Relaxed structures from a DFT study of these cases:
- Pt (Fm-3m)
- pseudomorphic Pt on Ti(0001)

They can include metastable forms and reference structures, such as a clean host or a free molecule. Learned potentials proposed many of the starting structures, and made any amorphous part.

Whole layers (PtTi8, net moment 1.3 μB), relaxed in r2SCAN+rVV10 with the first 2 atoms held:
9
Lattice="2.928 0 0 1.464 2.5357 0 0 0 38.2" pbc="T T F"
Ti 0 0 2
Ti 2.928 1.691 4.313
Ti 1.464 2.535 6.679
Ti 2.928 1.689 8.986
Ti 1.464 2.533 11.302
Ti 2.928 1.687 13.603
Ti 1.464 2.531 15.969
Ti 2.928 1.685 18.208
Pt 1.464 2.53 20.22

Whole layers (PtTi8, net moment 1.3 μB), relaxed in r2SCAN+rVV10 with the first 2 atoms held:
9
Lattice="2.928 0 0 1.464 2.5357 0 0 0 38.2" pbc="T T F"
Ti 0 0 2
Ti 2.928 1.691 4.313
Ti 1.464 2.53 6.677
Ti 2.928 1.682 8.986
Ti 1.464 2.526 11.299
Ti 2.928 1.679 13.602
Ti 1.464 2.523 15.967
Ti 2.928 1.678 18.197
Pt 1.464 0.834 20.18

Whole layers (PtTi8, net moment 0.7 μB), relaxed in PBEsol with the first 2 atoms held:
9
Lattice="2.9011 0 0 1.4506 2.5124 0 0 0 37.8489" pbc="T T F"
Ti 0 0 1.982
Ti 2.901 1.675 4.273
Ti 2.901 0.003 6.593
Ti 2.901 1.68 8.891
Ti 2.901 0.006 11.18
Ti 2.901 1.683 13.472
Ti 2.901 0.009 15.806
Ti 2.901 1.684 18.028
Pt 1.451 0.847 20.024

Whole layers (PtTi8, net moment 0.6 μB), relaxed in rev-vdW-DF2 with the first 2 atoms held:
9
Lattice="2.9159 0 0 1.458 2.5253 0 0 0 38.0422" pbc="T T F"
Ti 0 0 1.992
Ti 2.916 1.683 4.295
Ti 1.458 2.523 6.628
Ti 2.916 1.68 8.939
Ti 1.458 2.521 11.239
Ti 2.916 1.679 13.545
Ti 1.458 2.52 15.891
Ti 2.916 1.678 18.122
Pt 1.458 0.836 20.135

Whole layers (PtTi8, net moment 1.1 μB), relaxed in RPBE with the first 2 atoms held:
9
Lattice="2.9669 0 0 1.4835 2.5694 0 0 0 38.7077" pbc="T T F"
Ti 0 0 2.027
Ti 2.967 1.713 4.37
Ti 1.483 2.569 6.749
Ti 2.967 1.712 9.096
Ti 1.483 2.568 11.443
Ti 2.967 1.711 13.782
Ti 1.483 2.567 16.182
Ti 2.967 1.71 18.447
Pt 1.483 0.854 20.465

Whole layers (Pt2Ti8, net moment 1.3 μB), relaxed in r2SCAN+rVV10 with the first 2 atoms held:
10
Lattice="2.928 0 0 1.464 2.5357 0 0 0 38.2" pbc="T T F"
Ti 0 0 2
Ti 2.928 1.691 4.313
Ti 2.928 0.001 6.681
Ti 2.928 1.693 8.984
Ti 2.928 0.004 11.308
Ti 2.928 1.696 13.597
Ti 2.928 0.008 15.973
Ti 2.928 1.7 18.244
Pt 1.464 0.855 20.228
Pt 2.928 1.701 22.507

Whole layers (Pt2Ti8, net moment 1.3 μB), relaxed in r2SCAN+rVV10 with the first 2 atoms held:
10
Lattice="2.928 0 0 1.464 2.5357 0 0 0 38.2" pbc="T T F"
Ti 0 0 2
Ti 2.928 1.691 4.313
Ti 2.928 0.001 6.681
Ti 2.928 1.692 8.985
Ti 2.928 0.002 11.309
Ti 2.928 1.692 13.598
Ti 2.928 0.001 15.977
Ti 2.928 1.691 18.244
Pt 1.464 0.845 20.235
Pt 1.464 2.535 22.551

Whole layers (Pt2Ti8, net moment 0.7 μB), relaxed in PBEsol with the first 2 atoms held:
10
Lattice="2.9011 0 0 1.4506 2.5124 0 0 0 37.8489" pbc="T T F"
Ti 0 0 1.982
Ti 2.901 1.675 4.273
Ti 1.45 2.51 6.592
Ti 2.901 1.671 8.885
Ti 1.45 2.507 11.181
Ti 2.901 1.668 13.459
Ti 1.45 2.505 15.803
Ti 2.901 1.667 18.055
Pt 1.45 0.829 20.058
Pt 2.901 1.666 22.332

Whole layers (Pt2Ti8, net moment 0.6 μB), relaxed in rev-vdW-DF2 with the first 2 atoms held:
10
Lattice="2.9159 0 0 1.458 2.5253 0 0 0 38.0422" pbc="T T F"
Ti 0 0 1.992
Ti 2.916 1.683 4.295
Ti 0 0.001 6.629
Ti 2.916 1.684 8.937
Ti 2.916 0.001 11.245
Ti 2.916 1.684 13.537
Ti 2.916 0.001 15.895
Ti 2.916 1.684 18.155
Pt 1.458 0.843 20.171
Pt 2.916 1.684 22.488

Whole layers (Pt2Ti8, net moment 1.1 μB), relaxed in RPBE with the first 2 atoms held:
10
Lattice="2.9669 0 0 1.4835 2.5694 0 0 0 38.7077" pbc="T T F"
Ti 0 0 2.027
Ti 2.967 1.713 4.37
Ti 2.967 0.001 6.75
Ti 2.967 1.714 9.093
Ti 2.967 0.002 11.449
Ti 2.967 1.715 13.774
Ti 2.967 0.003 16.182
Ti 2.967 1.716 18.485
Pt 1.483 0.859 20.505
Pt 2.967 1.716 22.834

Whole layers (Pt3Ti8, net moment 2.2 μB), relaxed in r2SCAN+rVV10 with the first 2 atoms held:
11
Lattice="2.928 0 0 1.464 2.5357 0 0 0 38.2" pbc="T T F"
Ti 0 0 2
Ti 2.928 1.691 4.313
Ti 1.464 2.533 6.681
Ti 2.928 1.685 8.986
Ti 1.464 2.528 11.306
Ti 2.928 1.68 13.598
Ti 1.464 2.522 15.965
Ti 2.928 1.675 18.207
Pt 1.464 0.828 20.25
Pt 2.928 1.672 22.49
Pt 1.464 2.517 24.649

Whole layers (Pt3Ti8, net moment 0.5 μB), relaxed in r2SCAN+rVV10 with the first 2 atoms held:
11
Lattice="2.928 0 0 1.464 2.5357 0 0 0 38.2" pbc="T T F"
Ti 0 0 2
Ti 2.928 1.691 4.313
Ti 2.928 0.001 6.68
Ti 2.928 1.693 8.985
Ti 2.928 0.003 11.305
Ti 2.928 1.694 13.597
Ti 2.928 0.005 15.963
Ti 2.928 1.696 18.209
Pt 1.464 0.851 20.244
Pt 2.928 1.697 22.492
Pt 1.464 0.852 24.653

Whole layers (Pt3Ti8, net moment 0.7 μB), relaxed in PBEsol with the first 2 atoms held:
11
Lattice="2.9011 0 0 1.4506 2.5124 0 0 0 37.8489" pbc="T T F"
Ti 0 0 1.982
Ti 2.901 1.675 4.273
Ti 2.901 0.001 6.595
Ti 2.901 1.676 8.891
Ti 2.901 0.002 11.184
Ti 2.901 1.677 13.467
Ti 2.901 0.003 15.799
Ti 2.901 1.678 18.024
Pt 1.451 0.84 20.081
Pt 2.901 1.677 22.319
Pt 2.901 0.002 24.494

Whole layers (Pt3Ti8, net moment 0.6 μB), relaxed in rev-vdW-DF2 with the first 2 atoms held:
11
Lattice="2.9159 0 0 1.458 2.5253 0 0 0 38.0422" pbc="T T F"
Ti 0 0 1.992
Ti 2.916 1.683 4.295
Ti 0 0 6.629
Ti 2.916 1.684 8.938
Ti 2.916 0.001 11.242
Ti 2.916 1.684 13.538
Ti 2.916 0.001 15.884
Ti 2.916 1.684 18.117
Pt 1.458 0.842 20.184
Pt 2.916 1.684 22.459
Pt 0 0.001 24.673

Whole layers (Pt3Ti8, net moment 1.7 μB), relaxed in RPBE with the first 2 atoms held:
11
Lattice="2.9669 0 0 1.4835 2.5694 0 0 0 38.7077" pbc="T T F"
Ti 0 0 2.027
Ti 2.967 1.713 4.37
Ti 1.483 2.569 6.748
Ti 2.967 1.711 9.092
Ti 1.483 2.567 11.443
Ti 2.967 1.709 13.771
Ti 1.483 2.563 16.17
Ti 2.967 1.705 18.444
Pt 1.483 0.846 20.519
Pt 2.967 1.701 22.809
Pt 1.483 2.557 25.02

Whole layers (PtTi8, net moment 0.6 μB), relaxed in r2SCAN+rVV10 with the first 2 atoms held:
9
Lattice="2.928 0 0 1.464 2.5357 0 0 0 38.2" pbc="T T F"
Ti 0 0 2
Ti 2.928 1.691 4.313
Ti 1.464 2.533 6.68
Ti 2.928 1.685 8.992
Ti 1.464 2.529 11.282
Ti 2.928 1.681 13.658
Ti 1.464 2.526 15.888
Pt 2.928 1.679 18.072
Ti 1.464 2.524 20.153

Whole layers (PtTi8, net moment 0.4 μB), relaxed in r2SCAN+rVV10 with the first 2 atoms held:
9
Lattice="2.928 0 0 1.464 2.5357 0 0 0 38.2" pbc="T T F"
Ti 0 0 2
Ti 2.928 1.691 4.313
Ti 1.464 2.535 6.683
Ti 2.928 1.69 8.995
Ti 1.464 2.535 11.29
Ti 2.928 1.69 13.665
Ti 1.464 2.535 15.895
Pt 2.928 1.689 18.102
Ti 1.464 0.844 20.216

Whole layers (PtTi8, net moment 0.8 μB), relaxed in PBEsol with the first 2 atoms held:
9
Lattice="2.9011 0 0 1.4506 2.5124 0 0 0 37.8489" pbc="T T F"
Ti 0 0 1.982
Ti 2.901 1.675 4.273
Ti 0 0 6.597
Ti 2.901 1.675 8.892
Ti 0 0 11.172
Ti 2.901 1.675 13.512
Ti 1.451 2.512 15.736
Pt 2.901 1.674 17.914
Ti 1.451 2.512 20.013

Whole layers (PtTi8, net moment 0.9 μB), relaxed in rev-vdW-DF2 with the first 2 atoms held:
9
Lattice="2.9159 0 0 1.458 2.5253 0 0 0 38.0422" pbc="T T F"
Ti 0 0 1.992
Ti 2.916 1.683 4.295
Ti 1.458 2.523 6.633
Ti 2.916 1.68 8.941
Ti 1.458 2.52 11.234
Ti 2.916 1.676 13.586
Ti 1.458 2.518 15.819
Pt 2.916 1.675 18.013
Ti 1.458 2.517 20.133

Whole layers (PtTi8, net moment 0.6 μB), relaxed in RPBE with the first 2 atoms held:
9
Lattice="2.9669 0 0 1.4835 2.5694 0 0 0 38.7077" pbc="T T F"
Ti 0 0 2.027
Ti 2.967 1.713 4.37
Ti 1.483 2.569 6.751
Ti 2.967 1.712 9.1
Ti 1.483 2.568 11.428
Ti 2.967 1.711 13.831
Ti 1.483 2.568 16.096
Pt 2.967 1.711 18.313
Ti 1.483 2.567 20.433
